Relaxed point defects in Mg3ZnS4 (P-43m)

Each is one defect in a periodic cell, named by the atoms that it adds and removes. Nearby atoms may have rearranged, and its site needn't be the most stable one. Unless it was free, the lattice is the bulk crystal's, which may come from another functional.

Mg in place of one S atom (Mg19S23Zn6, charge +4), loosely relaxed in r2SCAN:
48
Lattice="-5.5947 -5.5947 5.5947 -5.5947 5.5947 5.5947 -5.5947 0 -11.1893" pbc="T T T"
S -6.953 -1.251 -9.731
Mg -7.038 1.438 -9.694
S -6.945 1.298 -7.131
S -9.763 4.126 -7.009
S -9.887 -1.646 -6.697
Mg -7.932 -2.639 -5.753
Zn -5.35 0.023 -5.696
Mg -8.479 2.613 -5.572
Zn -11.205 -0.111 -5.476
S -6.741 -1.252 -4.285
S -9.816 1.238 -4.195
S -12.6 -1.571 -4.13
Mg -2.763 -0.008 -2.856
Mg -8.201 0.041 -2.812
Mg -11.083 2.76 -2.829
Mg -11.719 -2.005 -1.835
S -9.686 4.242 -1.511
S -4.088 -1.338 -1.35
S -12.453 1.248 -1.428
S -6.79 1.424 -1.393
S -9.582 -1.262 -1.324
Zn -5.509 -0.029 -0.064
Mg -8.208 -2.742 0.001
Zn -10.88 0.141 0.027
Mg -8.247 2.846 -0.046
S -12.437 -1.451 1.051
S -9.658 -4.211 1.254
S -6.806 -1.32 1.408
S -4.065 1.331 1.384
S -9.668 1.494 1.363
S -6.837 4.267 1.365
Mg -11.089 -2.854 2.619
Mg -5.588 2.699 2.747
Mg -5.604 -2.864 2.829
Mg -8.282 0.067 2.756
Mg -11.035 2.884 2.783
Mg -13.469 -0.318 2.928
Mg -3.129 -0.213 3.031
S -9.928 -1.215 4.021
S -12.469 1.453 4.127
S -6.86 1.312 4.326
S -6.982 -4.208 4.426
Zn -5.926 5.071 5.13
Mg -8.708 -2.58 5.45
Zn -11.188 0.082 5.546
Mg -8.371 2.76 5.602
S -9.833 1.387 6.947
Mg -8.476 0.041 8.338

Mg in place of one S atom (Mg19S23Zn6, charge -2), loosely relaxed in r2SCAN:
48
Lattice="-5.5947 -5.5947 5.5947 -5.5947 5.5947 5.5947 -5.5947 0 -11.1893" pbc="T T T"
Mg -5.521 0.185 -9.897
Mg -8.444 0.022 -8.246
S -6.985 1.366 -6.856
S -9.903 -1.288 -6.807
S -9.904 4.118 -6.799
Zn -5.682 -0.098 -5.583
Zn -11.253 0.071 -5.461
Mg -8.38 2.809 -5.48
Mg -8.623 -3.208 -5.404
S -4.31 1.302 -4.289
S -7.027 -1.508 -4.247
S -9.797 1.357 -4.111
S -12.626 -1.176 -4.027
S -12.711 3.979 -3.899
Mg -11.223 -2.897 -2.904
Mg -2.822 -0.06 -2.943
Mg -8.38 -0.108 -2.787
Mg -11.175 2.652 -2.601
Mg -14.169 0.129 -2.491
S -9.811 -1.479 -1.357
S -4.177 -1.373 -1.393
S -6.955 1.36 -1.433
S -9.792 4.25 -1.368
S -12.462 1.266 -1.166
Zn -5.535 0.081 -0.091
Mg -8.374 2.762 -0.021
Mg -8.361 -2.855 0.057
Zn -11.123 -0.133 0.081
S -6.942 -1.221 1.231
S -4.174 1.332 1.349
S -9.764 1.328 1.408
S -6.911 4.143 1.356
S -12.515 -1.375 1.501
Mg -5.485 -2.566 2.609
Mg -14.003 0.265 2.737
Mg -11.191 2.754 2.801
Mg -5.515 2.751 2.83
Mg -11.085 -2.798 2.853
Mg -8.361 -0.059 2.864
S -7.284 -3.823 3.622
S -6.956 1.368 4.239
S -9.715 -1.437 4.346
S -12.473 1.343 4.324
Zn -5.233 -4.229 4.757
Zn -11.105 -0.064 5.611
Mg -8.363 2.767 5.606
Mg -8.008 -2.961 5.778
S -9.815 1.368 6.942

Mg in place of one S atom (Mg19S23Zn6, charge -4), relaxed in r2SCAN:
48
Lattice="-5.5947 -5.5947 5.5947 -5.5947 5.5947 5.5947 -5.5947 0 -11.1893" pbc="T T T"
Mg -7.939 0.307 -8.689
S -9.658 -0.89 -7.019
S -6.785 1.465 -6.857
Mg -11.073 -4.208 -5.565
Mg -8.615 -2.811 -5.604
Zn -5.562 -0.009 -5.572
Zn -11.134 0.112 -5.523
Mg -8.282 2.835 -5.525
Zn -10.668 4.654 -4.771
S -6.939 -1.371 -4.252
S -4.207 1.365 -4.213
S -12.586 -0.98 -4.054
S -9.727 1.427 -4.125
Mg -11.086 -2.85 -3.023
Mg -8.369 -0.067 -2.798
Mg -2.765 0.031 -2.787
Mg -11.129 2.716 -2.599
Mg -14.25 0.35 -2.392
S -4.221 -1.42 -1.435
S -6.952 1.364 -1.394
S -9.765 -1.383 -1.322
S -9.76 4.261 -1.297
S -12.403 1.359 -1.097
Zn -5.574 -0.022 -0.075
Mg -8.325 -2.831 0.004
Mg -8.384 2.789 0.01
Zn -11.078 -0.087 0.105
S -4.203 1.34 1.201
S -6.839 -1.373 1.326
S -9.707 1.329 1.45
S -6.971 4.19 1.395
S -12.477 -1.335 1.483
Mg -14.416 0.283 2.349
Mg -5.564 2.637 2.702
Mg -11.248 2.722 2.75
Mg -8.313 -0.131 2.824
Mg -11.109 -2.778 2.85
Mg -5.268 -2.674 2.969
S -7.261 -3.752 3.891
S -12.673 1.311 4.116
S -4.112 3.896 4.051
S -6.984 1.353 4.194
S -9.815 -1.336 4.319
Zn -11.319 0.019 5.513
Mg -8.525 2.611 5.567
Mg -8.226 -2.653 5.825
S -10.006 1.314 6.926
S -7.241 3.716 7.215

Mg in place of one S atom (Mg19S23Zn6, charge +3, atomic moments summing to 0.3 μB), relaxed in r2SCAN:
48
Lattice="-5.5947 -5.5947 5.5947 -5.5947 5.5947 5.5947 -5.5947 0 -11.1893" pbc="T T T"
S -6.89 -1.274 -9.778
S -6.895 1.339 -7.109
S -9.859 -1.567 -6.81
Mg -8.204 -2.845 -5.632
Zn -5.431 -0.023 -5.632
Mg -8.462 2.597 -5.556
Zn -11.171 -0.086 -5.543
S -6.877 -1.346 -4.306
S -12.537 -1.558 -4.17
S -9.836 1.251 -4.176
Mg -12.216 -4.119 -4.081
Mg -5.518 -2.726 -2.801
Mg -8.248 0.008 -2.792
Mg -2.733 -0.023 -2.818
Mg -11.143 2.755 -2.785
Mg -11.826 -1.893 -1.805
S -15.263 -1.495 -1.466
S -9.746 4.222 -1.456
S -4.141 -1.343 -1.373
S -12.509 1.217 -1.414
S -6.828 1.4 -1.382
S -9.64 -1.273 -1.282
Mg -8.275 -2.807 0.005
Zn -5.505 -0.015 -0.032
Mg -8.256 2.855 -0.044
Zn -10.925 0.147 0.078
S -12.484 -1.423 1.12
S -9.726 -4.247 1.316
S -6.857 -1.346 1.37
S -4.039 1.321 1.371
S -9.688 1.504 1.39
S -6.834 4.267 1.353
Mg -11.131 -2.818 2.68
Mg -5.554 2.711 2.728
Mg -5.598 -2.847 2.787
Mg -13.796 -0.159 2.764
Mg -8.286 0.053 2.757
Mg -2.968 -0.193 2.956
S -9.86 -1.264 4.07
S -12.543 1.39 4.104
S -6.852 1.329 4.284
S -6.91 -4.244 4.369
Mg -8.585 -2.683 5.436
Zn -5.47 5.337 5.373
Zn -11.187 0.053 5.501
Mg -8.323 2.822 5.555
S -9.823 1.416 6.875
Mg -8.469 0.04 8.243

Mg in place of one S atom (Mg19S23Zn6, charge -1, atomic moments summing to 0.3 μB), relaxed in r2SCAN:
48
Lattice="-5.5947 -5.5947 5.5947 -5.5947 5.5947 5.5947 -5.5947 0 -11.1893" pbc="T T T"
Mg -8.382 -0.097 -8.322
S -6.912 1.259 -6.971
S -9.733 4.055 -6.889
S -9.882 -1.438 -6.83
Zn -5.635 -0.156 -5.598
Mg -8.256 2.683 -5.551
Zn -11.217 0.016 -5.501
Mg -8.543 -3.28 -5.254
S -4.294 1.268 -4.262
S -7.03 -1.509 -4.224
S -9.788 1.34 -4.176
S -12.654 -1.237 -4.115
S -12.462 4.2 -4.137
Mg -11.158 -2.981 -2.973
Mg -8.393 -0.095 -2.779
Mg -2.824 -0.029 -2.823
Mg -5.526 2.744 -2.755
Mg -11.153 2.734 -2.687
Mg -14.062 0.075 -2.592
S -9.876 -1.46 -1.413
S -6.955 1.333 -1.382
S -4.184 -1.399 -1.336
S -9.741 4.188 -1.329
S -12.505 1.344 -1.247
Mg -8.46 -2.834 0.009
Zn -11.163 -0.089 0.021
Zn -5.574 0.01 -0.043
Mg -8.341 2.759 0.044
Mg -16.02 -0.114 0.641
S -7.021 -1.276 1.269
S -12.47 -1.445 1.426
S -9.809 1.339 1.39
S -4.212 1.293 1.404
S -6.91 4.19 1.446
Mg -5.628 -2.659 2.661
Mg -8.414 -0.027 2.845
Mg -13.942 0.107 2.778
Mg -11.187 2.762 2.83
Mg -5.556 2.723 2.87
S -7.333 -3.816 3.916
S -9.907 -1.301 4.298
S -6.971 1.332 4.269
S -12.522 1.377 4.328
Zn -5.594 -3.467 5.476
Mg -8.499 -2.681 5.711
Zn -11.195 0.05 5.696
Mg -8.316 2.802 5.663
S -9.806 1.412 7.032

Mg in place of one S atom (Mg19S23Zn6, charge -3, atomic moments summing to 0.3 μB), relaxed in r2SCAN:
48
Lattice="-5.5947 -5.5947 5.5947 -5.5947 5.5947 5.5947 -5.5947 0 -11.1893" pbc="T T T"
Mg -8.081 0.225 -8.613
S -9.648 -0.959 -7.053
S -6.806 1.423 -6.924
S -9.772 4.041 -6.918
Zn -5.62 -0.073 -5.601
Mg -8.76 -2.89 -5.495
Zn -11.108 0.059 -5.545
Mg -8.259 2.748 -5.526
Mg -10.788 5.161 -4.828
S -6.983 -1.429 -4.252
S -4.279 1.319 -4.243
S -12.52 -1.187 -4.13
S -9.757 1.4 -4.117
S -12.689 3.816 -4.023
Mg -10.93 -3.119 -3.106
Mg -8.402 -0.118 -2.785
Mg -2.848 -0.021 -2.815
Mg -14.036 0.054 -2.607
Mg -11.192 2.625 -2.557
S -4.229 -1.433 -1.367
S -6.966 1.327 -1.383
S -9.828 -1.431 -1.331
S -9.78 4.149 -1.273
S -12.579 1.3 -1.109
Zn -5.588 -0.003 -0.036
Mg -8.382 -2.811 0.061
Zn -11.153 -0.12 0.083
Mg -8.367 2.726 0.058
S -6.874 -1.343 1.347
S -4.241 1.382 1.287
S -9.781 1.303 1.445
S -6.964 4.166 1.443
S -12.505 -1.397 1.507
Mg -14.182 0.185 2.668
Mg -8.355 -0.105 2.843
Mg -11.251 2.735 2.789
Mg -5.56 2.699 2.837
Mg -11.112 -2.82 2.878
Mg -5.388 -2.656 2.96
S -7.378 -3.763 3.793
S -6.988 1.331 4.242
S -9.861 -1.312 4.341
S -12.596 1.335 4.271
Zn -5.654 -3.772 5.554
Mg -8.481 2.639 5.624
Mg -8.324 -2.71 5.733
Zn -11.268 0.016 5.655
S -9.907 1.312 7.053

Mg in place of one S atom (Mg19S23Zn6, charge -5, atomic moments summing to 0.3 μB), relaxed in r2SCAN:
48
Lattice="-5.5947 -5.5947 5.5947 -5.5947 5.5947 5.5947 -5.5947 0 -11.1893" pbc="T T T"
Mg -7.891 0.376 -8.736
S -9.603 -0.863 -7.118
S -6.776 1.525 -6.862
Zn -5.549 0.035 -5.603
Mg -11.056 -4.238 -5.505
Mg -8.679 -2.735 -5.526
Zn -11.073 -0.108 -5.464
Mg -8.342 2.823 -5.485
Zn -10.533 4.56 -4.787
S -6.878 -1.352 -4.266
S -4.201 1.375 -4.2
S -9.745 1.325 -4.139
S -12.724 -0.901 -3.996
Mg -11.087 -2.718 -3.1
Mg -8.416 -0.172 -2.835
Mg -2.776 0 -2.801
Mg -11.096 2.761 -2.693
Mg -14.301 0.413 -2.307
S -4.221 -1.443 -1.428
S -6.985 1.329 -1.422
S -9.788 -1.377 -1.261
S -9.749 4.288 -1.311
S -12.39 1.451 -1.113
Zn -5.584 -0.028 -0.082
Mg -8.322 -2.829 0.022
Mg -8.398 2.78 -0.017
Zn -11.125 -0.036 0.097
S -4.221 1.357 1.171
S -6.844 -1.373 1.342
S -6.973 4.16 1.384
S -12.483 -1.325 1.481
S -9.708 1.339 1.455
Mg -14.407 0.299 2.331
Mg -5.579 2.599 2.72
Mg -11.254 2.72 2.749
Mg -8.322 -0.123 2.831
Mg -11.133 -2.784 2.851
Mg -5.264 -2.684 3.019
S -7.25 -3.823 3.903
S -4.127 3.891 4.033
S -12.661 1.31 4.136
S -6.969 1.298 4.22
S -9.81 -1.361 4.315
Zn -11.293 0.013 5.529
Mg -8.503 2.584 5.578
Mg -8.171 -2.669 5.846
S -10.022 1.336 6.942
S -7.231 3.787 7.15

Zn in place of one S atom (Mg18S23Zn7, charge +4), relaxed in r2SCAN:
48
Lattice="-5.5947 -5.5947 5.5947 -5.5947 5.5947 5.5947 -5.5947 0 -11.1893" pbc="T T T"
S -6.911 -1.34 -9.759
Zn -5.783 -0.2 -8.191
S -6.927 1.336 -7.039
Mg -8.1 -2.535 -5.872
Mg -8.492 2.839 -5.517
Zn -5.493 0.044 -5.345
S -9.765 1.245 -4.32
S -6.889 -1.358 -4.225
Mg -11.127 2.48 -2.853
Mg -8.314 0.021 -2.814
Mg -2.788 0.022 -2.832
Mg -11.49 -2.285 -2.47
S -9.829 4.238 -1.473
S -6.88 -4.134 -1.356
S -4.187 -1.29 -1.36
S -12.559 1.28 -1.351
S -6.927 1.426 -1.444
S -9.724 -1.285 -1.345
Zn -5.62 0.029 -0.056
Mg -8.296 -2.719 -0.006
Zn -11.077 0.045 0.043
Mg -8.263 2.678 0.093
S -9.711 -4.163 1.321
S -12.47 -1.423 1.259
S -4.301 1.442 1.278
S -6.968 4.297 1.303
S -6.93 -1.286 1.36
S -9.802 1.405 1.377
Mg -3.116 0.044 2.726
Mg -5.648 2.819 2.713
Mg -11.073 -2.81 2.764
Mg -5.645 -2.773 2.755
Mg -8.363 0.031 2.801
Mg -11.091 2.842 2.818
Mg -13.399 -0.367 3.149
S -6.99 -4.182 4.233
S -4.276 -1.402 4.246
S -9.837 -1.3 4.194
S -6.945 1.431 4.229
S -4.216 4.205 4.186
Zn -5.941 5.273 5.136
Zn -5.654 0.015 5.535
Mg -8.516 2.72 5.506
Mg -8.457 -2.74 5.568
Zn -11.139 0.043 5.597
S -7.01 -1.31 6.914
S -9.859 1.415 6.972
Mg -8.465 0.054 8.33

Zn in place of one S atom (Mg18S23Zn7, charge -2), relaxed in r2SCAN:
48
Lattice="-5.5947 -5.5947 5.5947 -5.5947 5.5947 5.5947 -5.5947 0 -11.1893" pbc="T T T"
Mg -8.367 -0.081 -8.341
S -9.76 -1.494 -6.813
S -7.129 1.391 -6.839
Zn -5.592 0.056 -5.709
Zn -11.156 -0.061 -5.551
Mg -8.477 2.884 -5.529
Mg -8.223 -3.088 -5.357
S -6.861 -1.306 -4.267
S -4.239 1.38 -4.302
Zn -10.244 -4.159 -4.199
S -12.602 -1.28 -4.166
S -9.833 1.374 -4.206
Mg -2.877 -0.058 -2.913
Mg -8.376 -0.028 -2.85
Mg -11.177 2.892 -2.866
Mg -5.647 -2.817 -2.82
Mg -14.012 0.047 -2.707
Mg -11.28 -2.695 -2.544
S -9.758 4.393 -1.538
S -4.235 -1.412 -1.402
S -12.421 1.388 -1.43
S -6.949 1.359 -1.398
S -9.757 -1.257 -1.252
Mg -8.443 2.848 -0.139
Mg -8.344 -2.788 0.005
Zn -5.577 -0.025 -0.045
Zn -11.182 0.062 0.05
S -4.198 1.264 1.342
S -6.985 4.148 1.323
S -12.504 -1.363 1.387
S -6.917 -1.344 1.385
S -9.773 1.425 1.376
Mg -13.847 0.389 2.588
Mg -5.62 2.663 2.717
Mg -11.148 -2.805 2.795
Mg -8.402 -0.023 2.804
Mg -5.577 -2.799 2.868
S -7.125 -4.232 4.031
S -4.264 4.084 4.072
S -6.951 1.295 4.235
S -9.78 -1.411 4.282
S -12.444 1.366 4.342
Mg -8.413 2.728 5.589
Mg -8.276 -2.866 5.669
Zn -11.143 -0.051 5.664
S -7.036 4.175 6.899
S -9.835 1.362 7.011
Zn -11.161 0.075 10.987

Zn in place of one S atom (Mg18S23Zn7, charge -4), loosely relaxed in r2SCAN:
48
Lattice="-5.5947 -5.5947 5.5947 -5.5947 5.5947 5.5947 -5.5947 0 -11.1893" pbc="T T T"
Mg -8.175 0.101 -8.395
S -9.797 -1.142 -6.933
S -6.968 1.489 -6.754
Zn -11.16 0.132 -5.579
Zn -5.724 -0.028 -5.522
Mg -8.456 2.946 -5.494
Mg -8.967 -3.046 -5.345
S -7.094 -1.423 -4.218
S -12.554 -1.053 -4.179
S -4.302 1.36 -4.231
Zn -10.832 -4.682 -4.093
S -9.831 1.477 -4.121
Mg -2.873 -0.083 -2.921
Mg -5.748 -2.858 -2.814
Mg -11.13 -2.602 -2.778
Mg -8.443 -0.021 -2.796
Mg -13.985 0.277 -2.754
Mg -11.262 2.817 -2.642
S -4.292 -1.434 -1.457
S -6.967 1.326 -1.363
S -9.791 -1.271 -1.184
S -9.861 4.188 -1.197
S -12.536 1.389 -1.12
Zn -16.083 0.39 -0.687
Zn -5.531 -0.019 -0.02
Mg -8.443 2.693 0.025
Mg -8.374 -2.831 0.064
Zn -11.225 0.005 0.157
S -4.087 1.299 1.227
S -6.987 4.125 1.307
S -6.892 -1.351 1.358
S -12.564 -1.345 1.529
S -9.799 1.333 1.513
Mg -5.509 2.68 2.599
Mg -14.308 0.106 2.671
Mg -11.145 -2.78 2.885
Mg -5.431 -2.751 2.863
Mg -8.359 -0.101 2.881
S -7.112 -4.169 3.825
S -6.94 1.426 4.138
S -12.663 1.297 4.228
S -9.762 -1.43 4.293
Zn -11.222 -0.094 5.489
Mg -8.485 2.696 5.53
Mg -7.413 -3.357 6.072
S -9.962 1.323 6.853
S -7.342 3.792 7.228
S -9.633 -1.572 9.477

Zn in place of one S atom (Mg18S23Zn7, charge +1, atomic moments summing to 0.4 μB), loosely relaxed in r2SCAN:
48
Lattice="-5.5947 -5.5947 5.5947 -5.5947 5.5947 5.5947 -5.5947 0 -11.1893" pbc="T T T"
S -6.981 1.35 -6.981
S -9.841 -1.406 -6.894
Mg -8.293 -2.7 -5.584
Zn -11.204 -0.012 -5.554
Zn -5.606 0.021 -5.613
Mg -8.449 2.765 -5.58
Zn -10.162 -4.577 -4.259
S -4.276 1.39 -4.271
S -12.509 -1.44 -4.201
S -6.935 -1.323 -4.187
S -9.85 1.344 -4.2
Mg -2.875 -0.015 -2.873
Mg -5.585 -2.762 -2.755
Mg -13.98 -0.043 -2.787
Mg -8.379 0.041 -2.769
Mg -11.244 2.77 -2.81
Mg -11.224 -2.595 -2.516
S -4.228 -1.347 -1.351
S -6.957 1.395 -1.353
S -9.87 4.254 -1.413
S -12.589 1.339 -1.303
S -9.76 -1.253 -1.23
Zn -5.616 -0.004 -0.01
Mg -8.433 2.794 -0.021
Mg -8.36 -2.774 0.068
Zn -11.186 0.07 0.107
S -6.997 4.208 1.347
S -12.613 -1.337 1.366
S -6.933 -1.345 1.403
S -4.238 1.323 1.355
S -9.822 1.406 1.425
Mg -5.658 2.709 2.738
Mg -11.197 -2.791 2.796
Mg -5.588 -2.817 2.799
Mg -8.396 -0.017 2.824
Mg -2.842 -0.038 2.791
Mg -13.758 -0.051 3.06
S -7.044 -4.251 4.132
S -4.253 4.116 4.136
S -9.822 -1.391 4.246
S -6.969 1.329 4.259
S -12.448 1.422 4.361
Zn -5.833 5.351 5.299
Mg -8.401 -2.848 5.603
Mg -8.454 2.738 5.575
Zn -11.126 -0.06 5.67
S -9.81 1.321 7.007
S -7.048 4.153 6.955

Zn in place of one S atom (Mg18S23Zn7, charge -1, atomic moments summing to 0.3 μB), relaxed in r2SCAN:
48
Lattice="-5.5947 -5.5947 5.5947 -5.5947 5.5947 5.5947 -5.5947 0 -11.1893" pbc="T T T"
Mg -8.391 -0.075 -8.358
S -7.065 1.391 -6.908
S -9.77 -1.479 -6.828
Zn -5.586 0.06 -5.686
Zn -11.166 -0.056 -5.555
Mg -8.464 2.861 -5.564
Mg -8.225 -2.915 -5.407
Zn -10.154 -4.276 -4.33
S -12.54 -1.375 -4.17
S -6.847 -1.294 -4.229
S -9.826 1.364 -4.214
Mg -2.893 -0.038 -2.931
Mg -11.197 2.849 -2.851
Mg -5.58 -2.786 -2.789
Mg -8.362 0.005 -2.823
Mg -13.985 -0.017 -2.729
Mg -11.178 -2.719 -2.578
S -9.79 4.362 -1.508
S -4.208 -1.381 -1.381
S -12.477 1.374 -1.383
S -6.937 1.38 -1.391
S -9.747 -1.269 -1.265
Zn -0.148 -0.005 -0.189
Mg -8.433 2.839 -0.115
Mg -8.321 -2.764 0.029
Zn -11.176 0.048 0.041
Zn -5.565 0 -0.037
S -9.851 -4.177 1.286
S -6.991 4.167 1.325
S -12.562 -1.312 1.38
S -6.887 -1.336 1.39
S -4.199 1.299 1.356
S -9.786 1.414 1.371
Mg -13.871 0.317 2.737
Mg -5.625 2.695 2.735
Mg -11.176 -2.765 2.782
Mg -5.566 -2.821 2.849
Mg -8.385 -0.019 2.795
S -7.139 -4.226 4.025
S -4.291 4.124 4.119
S -6.945 1.295 4.242
S -9.795 -1.384 4.258
S -12.429 1.398 4.339
Mg -8.329 -2.849 5.624
Mg -8.432 2.705 5.58
Zn -11.145 -0.053 5.663
S -7.074 4.134 6.922
S -9.816 1.321 7.015

Zn in place of one S atom (Mg18S23Zn7, charge -3, atomic moments summing to 0.4 μB), loosely relaxed in r2SCAN:
48
Lattice="-5.5947 -5.5947 5.5947 -5.5947 5.5947 5.5947 -5.5947 0 -11.1893" pbc="T T T"
Mg -8.234 0.026 -8.35
S -9.797 -1.274 -6.933
S -7.083 1.453 -6.712
Zn -11.146 0.071 -5.581
Zn -5.745 -0.047 -5.53
Mg -8.805 -3.105 -5.405
Mg -8.509 2.948 -5.447
S -7.098 -1.467 -4.212
S -12.528 -1.159 -4.181
S -4.335 1.348 -4.236
Zn -10.65 -4.536 -4.128
S -9.853 1.423 -4.117
Mg -2.886 -0.106 -2.953
Mg -5.718 -2.85 -2.776
Mg -8.45 -0.053 -2.786
Mg -13.983 0.122 -2.776
Mg -11.276 2.799 -2.675
Mg -11.27 -2.684 -2.629
S -4.249 -1.434 -1.426
S -6.969 1.322 -1.381
S -9.839 -1.301 -1.198
S -12.578 1.364 -1.212
S -9.881 4.201 -1.235
Zn -5.512 0.007 -0.047
Mg -8.439 2.711 -0.003
Mg -8.405 -2.821 0.082
Zn -11.254 0.016 0.138
S -6.933 -1.292 1.323
S -4.066 1.285 1.263
S -6.967 4.125 1.301
S -12.594 -1.319 1.528
S -9.828 1.352 1.474
Mg -5.514 2.67 2.617
Mg -5.51 -2.685 2.756
Mg -14.222 0.168 2.778
Mg -11.161 -2.762 2.881
Mg -8.394 -0.063 2.878
S -7.113 -4.153 3.775
S -4.156 4.073 3.985
S -6.914 1.385 4.164
S -9.761 -1.422 4.298
S -12.611 1.325 4.306
Zn -11.16 -0.075 5.542
Mg -8.374 2.749 5.581
Mg -7.406 -3.423 6.074
S -9.866 1.369 6.91
S -7.075 4.036 7.063
Zn -10.714 0.5 10.423

Zn in place of one S atom (Mg18S23Zn7, charge -5, atomic moments summing to 0.3 μB), relaxed in r2SCAN:
48
Lattice="-5.5947 -5.5947 5.5947 -5.5947 5.5947 5.5947 -5.5947 0 -11.1893" pbc="T T T"
Mg -8.065 0.132 -8.385
S -9.763 -1.081 -6.774
S -7.088 1.54 -6.583
Mg -8.852 -3.132 -5.476
Zn -5.789 -0.004 -5.447
Zn -11.171 0.108 -5.441
Mg -8.623 3.098 -5.427
S -4.294 1.385 -4.222
Zn -10.994 -5.117 -4.117
S -7.154 -1.43 -4.14
S -12.5 -1.179 -4.08
S -9.917 1.567 -4.04
Mg -2.774 -0.009 -2.946
Mg -11.202 3.382 -2.906
Mg -5.719 -2.867 -2.823
Mg -8.537 0.011 -2.763
Mg -13.943 0.421 -2.776
Mg -11.138 -2.934 -2.699
S -4.237 -1.378 -1.527
S -6.994 1.335 -1.373
S -9.819 -1.352 -1.193
S -12.401 1.499 -1.148
S -9.853 4.236 -1.019
Zn -5.497 0.014 -0.052
Mg -8.316 -2.806 0.096
Zn -11.249 0.012 0.115
Mg -8.46 2.653 0.082
S -4.042 1.297 1.22
S -6.753 -1.361 1.344
S -6.968 4.083 1.317
S -12.628 -1.263 1.548
S -9.772 1.256 1.557
S -2.321 -2.144 1.935
Mg -5.44 2.68 2.616
Mg -11.215 -2.769 2.816
Mg -4.99 -2.764 2.779
Mg -14.417 0.141 2.763
Mg -8.268 -0.178 2.892
S -7.028 -3.969 3.679
S -9.763 -1.514 4.211
S -12.674 1.305 4.207
S -6.885 1.4 4.158
Zn -11.264 -0.213 5.37
Mg -8.531 2.645 5.418
Mg -7.331 -3.447 6.036
S -9.975 1.16 6.633
S -9.66 -1.464 9.453
Zn -10.556 0.645 10.326

One interstitial Zn atom (Mg36S48Zn13, charge +2), relaxed in r2SCAN:
97
Lattice="5.5947 11.1893 5.5947 5.5947 5.5947 -11.1893 -5.5947 11.1893 -5.5947" pbc="T T T"
Mg 2.793 16.76 -13.775
S 4.201 12.548 -12.547
S 1.328 15.366 -12.507
S 4.252 18.159 -12.511
Zn 5.59 11.214 -11.18
Zn 5.603 16.762 -11.151
Mg 2.791 19.576 -11.153
Zn 5.572 22.332 -11.189
Mg 2.785 13.951 -11.144
Zn -0.009 16.767 -11.15
S 4.255 9.796 -9.845
S 1.345 12.509 -9.795
S -1.398 15.408 -9.809
S 4.226 15.397 -9.821
S 1.359 18.124 -9.815
S 4.227 21 -9.811
S 6.929 23.687 -9.795
Mg 2.833 11.166 -8.403
Mg 8.398 11.212 -8.372
Mg 0.028 14.02 -8.433
Mg 5.598 13.977 -8.389
Mg 2.793 16.754 -8.389
Mg 8.37 16.76 -8.409
Mg 0.005 19.571 -8.39
Mg 5.591 19.558 -8.395
Mg 8.394 22.337 -8.381
Mg 2.787 22.359 -8.388
Mg 5.585 25.131 -8.371
Mg 5.573 8.424 -8.344
S 4.255 6.923 -6.973
S 1.389 9.779 -6.986
S 6.983 9.812 -6.962
S 4.24 12.53 -6.967
S 6.965 15.404 -6.963
S 4.233 18.115 -6.975
S 1.364 20.996 -6.955
S 6.959 20.991 -6.962
S -1.42 12.501 -6.925
S 1.349 15.391 -6.945
S 4.219 23.718 -6.949
Mg 2.838 8.366 -5.598
Zn -2.794 11.171 -5.598
Zn 0.226 11.167 -5.587
Zn 5.599 11.177 -5.599
Mg 2.831 13.979 -5.608
Mg 8.362 13.958 -5.598
Mg -2.794 14.182 -5.593
Zn 0.015 16.803 -5.604
Zn 5.597 16.767 -5.614
Zn 10.969 16.764 -5.598
Mg 2.805 19.546 -5.634
Mg 8.376 19.573 -5.595
Zn 5.607 22.363 -5.624
S 1.353 6.972 -4.254
S -1.425 9.837 -4.265
S -4.173 12.501 -4.265
S 4.261 20.964 -4.271
S 4.24 9.809 -4.237
S 6.958 12.527 -4.232
S 1.391 12.563 -4.207
S 4.249 15.398 -4.244
S 9.808 15.376 -4.208
S -1.332 15.451 -4.199
S 1.392 18.139 -4.232
S 6.972 18.121 -4.246
Mg 2.799 22.358 -3.009
Mg -0.028 19.521 -2.853
Mg 2.79 5.625 -2.806
Mg 2.825 11.162 -2.787
Mg 0.005 13.987 -2.773
Mg 5.598 13.963 -2.806
Mg 2.806 16.734 -2.822
Mg 8.376 16.771 -2.794
Mg 5.605 19.538 -2.827
Mg 0.032 8.33 -2.743
S 1.336 4.261 -1.392
S 4.23 6.957 -1.361
S 1.352 9.819 -1.37
S 4.23 12.545 -1.37
S 1.371 15.413 -1.361
S 6.963 15.402 -1.375
S 4.264 18.092 -1.401
S -1.342 18.159 -1.348
S 1.428 21.03 -1.332
Mg 2.799 8.39 0.002
Zn 5.582 11.169 -0.034
Mg 2.798 13.972 -0.005
Mg 8.389 13.983 -0.021
Zn 5.618 16.743 -0.006
Mg 2.798 19.35 -0.005
S 6.929 12.566 1.327
S 1.369 6.955 1.366
S 4.244 9.82 1.371
S 1.369 12.544 1.363
S 4.228 15.414 1.352
Mg 5.591 13.996 2.773
S 4.215 12.562 4.2
